Relaxed structures: Li4OBr2

Biaxial strain was applied to Li4OBr2 in the (110) plane. Positive strain is tensile. Indices refer to the conventional cell of the ordered crystal (I4/mmm). The atoms and the rest of the lattice relaxed, so that the only stress is the imposed one.

Li4OBr2 (I4/mmm), relaxed in HSE06 (VASP):
{"group": "I4/mmm", "cell": {"a": 3.906, "c": 13.738}, "sites": [["Br", "4e", 0, 0, 0.348], ["Li", "4c", 0, 0.5, 0], ["Li", "4e", 0, 0, 0.1371], ["O", "2a", 0, 0, 0]]}

Li4OBr2 (I4/mmm), relaxed in PBEsol (Quantum ESPRESSO):
{"group": "I4/mmm", "cell": {"a": 3.891, "c": 13.537}, "sites": [["Br", "4e", 0, 0, 0.347], ["Li", "4c", 0, 0.5, 0], ["Li", "4e", 0, 0, 0.1393], ["O", "2a", 0, 0, 0]]}

Li4OBr2 (I4/mmm), relaxed in revTPSS (VASP) (doubtful: the differences between the cells may be largely numerical noise or rounding):
{"group": "I4/mmm", "cell": {"a": 3.872, "c": 13.506}, "sites": [["Br", "4e", 0, 0, 0.347], ["Li", "4c", 0, 0.5, 0], ["Li", "4e", 0, 0, 0.1383], ["O", "2a", 0, 0, 0]]}

Li4OBr2 (I4/mmm), relaxed in AM05 (SIESTA):
{"group": "I4/mmm", "cell": {"a": 3.939, "c": 13.664}, "sites": [["Br", "4e", 0, 0, 0.3476], ["Li", "4c", 0, 0.5, 0], ["Li", "4e", 0, 0, 0.1403], ["O", "2a", 0, 0, 0]]}

Li4OBr2 (I4/mmm), -1% biaxial strain in the (110) plane, relaxed in HSE06 (VASP):
{"group": "Fmmm", "cell": {"a": 5.464, "b": 5.547, "c": 13.659}, "sites": [["Br", "8i", 0, 0, 0.3477], ["Li", "8e", 0.25, 0.25, 0], ["Li", "8i", 0, 0, 0.1376], ["O", "4a", 0, 0, 0]]}

Li4OBr2 (I4/mmm), -1% biaxial strain in the (110) plane, relaxed in PBEsol (Quantum ESPRESSO):
{"group": "Fmmm", "cell": {"a": 5.447, "b": 5.53, "c": 13.401}, "sites": [["Br", "8i", 0, 0, 0.3467], ["Li", "8e", 0.25, 0.25, 0], ["Li", "8i", 0, 0, 0.1403], ["O", "4a", 0, 0, 0]]}

Li4OBr2 (I4/mmm), -1% biaxial strain in the (110) plane, relaxed in r2SCAN-L (VASP) (doubtful: the differences between the cells may be largely numerical noise or rounding):
{"group": "Fmmm", "cell": {"a": 5.42, "b": 5.515, "c": 13.726}, "sites": [["Br", "8i", 0, 0, 0.3476], ["Li", "8e", 0.25, 0.25, 0], ["Li", "8i", 0, 0, 0.1368], ["O", "4a", 0, 0, 0]]}

Li4OBr2 (I4/mmm), -1% biaxial strain in the (110) plane, relaxed in revTPSS (VASP) (doubtful: the differences between the cells may be largely numerical noise or rounding):
{"group": "Fmmm", "cell": {"a": 5.416, "b": 5.495, "c": 13.398}, "sites": [["Br", "8i", 0, 0, 0.3465], ["Li", "8e", 0.25, 0.25, 0], ["Li", "8i", 0, 0, 0.1423], ["O", "4a", 0, 0, 0]]}

Li4OBr2 (I4/mmm), -1% biaxial strain in the (110) plane, relaxed in AM05 (SIESTA):
{"group": "Fmmm", "cell": {"a": 5.515, "b": 5.595, "c": 13.527}, "sites": [["Br", "8i", 0, 0, 0.3472], ["Li", "8e", 0.25, 0.25, 0], ["Li", "8i", 0, 0, 0.1413], ["O", "4a", 0, 0, 0]]}

Li4OBr2 (I4/mmm), +1% biaxial strain in the (110) plane, relaxed in HSE06 (VASP):
{"group": "Fmmm", "cell": {"a": 5.493, "b": 5.574, "c": 13.935}, "sites": [["Br", "8i", 0, 0, 0.3489], ["Li", "8e", 0.25, 0.25, 0], ["Li", "8i", 0, 0, 0.1351], ["O", "4a", 0, 0, 0]]}

Li4OBr2 (I4/mmm), +1% biaxial strain in the (110) plane, relaxed in PBEsol (Quantum ESPRESSO):
{"group": "Fmmm", "cell": {"a": 5.476, "b": 5.557, "c": 13.672}, "sites": [["Br", "8i", 0, 0, 0.3474], ["Li", "8e", 0.25, 0.25, 0], ["Li", "8i", 0, 0, 0.1381], ["O", "4a", 0, 0, 0]]}

Li4OBr2 (I4/mmm), +1% biaxial strain in the (110) plane, relaxed in r2SCAN (VASP) (doubtful: the differences between the cells may be largely numerical noise or rounding):
{"group": "Fmmm", "cell": {"a": 5.496, "b": 5.579, "c": 13.815}, "sites": [["Br", "8i", 0, 0, 0.3485], ["Li", "8e", 0.25, 0.25, 0], ["Li", "8i", 0, 0, 0.1373], ["O", "4a", 0, 0, 0]]}

Li4OBr2 (I4/mmm), +1% biaxial strain in the (110) plane, relaxed in revTPSS (VASP) (doubtful: the differences between the cells may be largely numerical noise or rounding):
{"group": "Fmmm", "cell": {"a": 5.444, "b": 5.525, "c": 13.669}, "sites": [["Br", "8i", 0, 0, 0.3472], ["Li", "8e", 0.25, 0.25, 0], ["Li", "8i", 0, 0, 0.138], ["O", "4a", 0, 0, 0]]}

Li4OBr2 (I4/mmm), +1% biaxial strain in the (110) plane, relaxed in AM05 (SIESTA):
{"group": "Fmmm", "cell": {"a": 5.548, "b": 5.626, "c": 13.8}, "sites": [["Br", "8i", 0, 0, 0.348], ["Li", "8e", 0.25, 0.25, 0], ["Li", "8i", 0, 0, 0.1393], ["O", "4a", 0, 0, 0]]}

Li4OBr2 (I4/mmm), +2% biaxial strain in the (110) plane, relaxed in HSE06 (VASP):
{"group": "Fmmm", "cell": {"a": 5.469, "b": 5.629, "c": 14.073}, "sites": [["Br", "8i", 0, 0, 0.3498], ["Li", "8e", 0.25, 0.25, 0], ["Li", "8i", 0, 0, 0.1336], ["O", "4a", 0, 0, 0]]}

Li4OBr2 (I4/mmm), +2% biaxial strain in the (110) plane, relaxed in PBEsol (Quantum ESPRESSO):
{"group": "Fmmm", "cell": {"a": 5.45, "b": 5.612, "c": 13.807}, "sites": [["Br", "8i", 0, 0, 0.348], ["Li", "8e", 0.25, 0.25, 0], ["Li", "8i", 0, 0, 0.137], ["O", "4a", 0, 0, 0]]}

Li4OBr2 (I4/mmm), +2% biaxial strain in the (110) plane, relaxed in r2SCAN (VASP) (doubtful: the differences between the cells may be largely numerical noise or rounding):
{"group": "Fmmm", "cell": {"a": 5.47, "b": 5.634, "c": 13.951}, "sites": [["Br", "8i", 0, 0, 0.3492], ["Li", "8e", 0.25, 0.25, 0], ["Li", "8i", 0, 0, 0.1359], ["O", "4a", 0, 0, 0]]}

Li4OBr2 (I4/mmm), +2% biaxial strain in the (110) plane, relaxed in r2SCAN-L (VASP) (doubtful: the differences between the cells may be largely numerical noise or rounding):
{"group": "Fmmm", "cell": {"a": 5.44, "b": 5.585, "c": 14.142}, "sites": [["Br", "8i", 0, 0, 0.3494], ["Li", "8e", 0.25, 0.25, 0], ["Li", "8i", 0, 0, 0.1343], ["O", "4a", 0, 0, 0]]}

Li4OBr2 (I4/mmm), +2% biaxial strain in the (110) plane, relaxed in revTPSS (VASP) (doubtful: the differences between the cells may be largely numerical noise or rounding):
{"group": "Fmmm", "cell": {"a": 5.416, "b": 5.58, "c": 13.804}, "sites": [["Br", "8i", 0, 0, 0.3475], ["Li", "8e", 0.25, 0.25, 0], ["Li", "8i", 0, 0, 0.1377], ["O", "4a", 0, 0, 0]]}

Li4OBr2 (I4/mmm), +2% biaxial strain in the (110) plane, relaxed in AM05 (SIESTA):
{"group": "Fmmm", "cell": {"a": 5.525, "b": 5.682, "c": 13.937}, "sites": [["Br", "8i", 0, 0, 0.3486], ["Li", "8e", 0.25, 0.25, 0], ["Li", "8i", 0, 0, 0.1381], ["O", "4a", 0, 0, 0]]}

Li4OBr2 (I4/mmm), +2% biaxial strain in the (110) plane, other dimensions held, relaxed in HSE06 (VASP):
{"group": "Fmmm", "cell": {"a": 5.519, "b": 5.629, "c": 14.073}, "sites": [["Br", "8i", 0, 0, 0.3501], ["Li", "8e", 0.25, 0.25, 0], ["Li", "8i", 0, 0, 0.1335], ["O", "4a", 0, 0, 0]]}

Li4OBr2 (I4/mmm), +2% biaxial strain in the (110) plane, other dimensions held, relaxed in PBEsol (Quantum ESPRESSO):
{"group": "Fmmm", "cell": {"a": 5.502, "b": 5.612, "c": 13.807}, "sites": [["Br", "8i", 0, 0, 0.3482], ["Li", "8e", 0.25, 0.25, 0], ["Li", "8i", 0, 0, 0.1368], ["O", "4a", 0, 0, 0]]}

Li4OBr2 (I4/mmm), +2% biaxial strain in the (110) plane, other dimensions held, relaxed in r2SCAN (VASP) (doubtful: the differences between the cells may be largely numerical noise or rounding):
{"group": "Fmmm", "cell": {"a": 5.524, "b": 5.634, "c": 13.951}, "sites": [["Br", "8i", 0, 0, 0.3495], ["Li", "8e", 0.25, 0.25, 0], ["Li", "8i", 0, 0, 0.1357], ["O", "4a", 0, 0, 0]]}

Li4OBr2 (I4/mmm), +2% biaxial strain in the (110) plane, other dimensions held, relaxed in r2SCAN-L (VASP) (doubtful: the differences between the cells may be largely numerical noise or rounding):
{"group": "Fmmm", "cell": {"a": 5.475, "b": 5.585, "c": 14.142}, "sites": [["Br", "8i", 0, 0, 0.3495], ["Li", "8e", 0.25, 0.25, 0], ["Li", "8i", 0, 0, 0.1346], ["O", "4a", 0, 0, 0]]}

Li4OBr2 (I4/mmm), +2% biaxial strain in the (110) plane, other dimensions held, relaxed in revTPSS (VASP) (doubtful: the differences between the cells may be largely numerical noise or rounding):
{"group": "Fmmm", "cell": {"a": 5.471, "b": 5.58, "c": 13.804}, "sites": [["Br", "8i", 0, 0, 0.3478], ["Li", "8e", 0.25, 0.25, 0], ["Li", "8i", 0, 0, 0.1376], ["O", "4a", 0, 0, 0]]}

Li4OBr2 (I4/mmm), +2% biaxial strain in the (110) plane, other dimensions held, relaxed in AM05 (SIESTA):
{"group": "Fmmm", "cell": {"a": 5.57, "b": 5.682, "c": 13.937}, "sites": [["Br", "8i", 0, 0, 0.3488], ["Li", "8e", 0.25, 0.25, 0], ["Li", "8i", 0, 0, 0.138], ["O", "4a", 0, 0, 0]]}
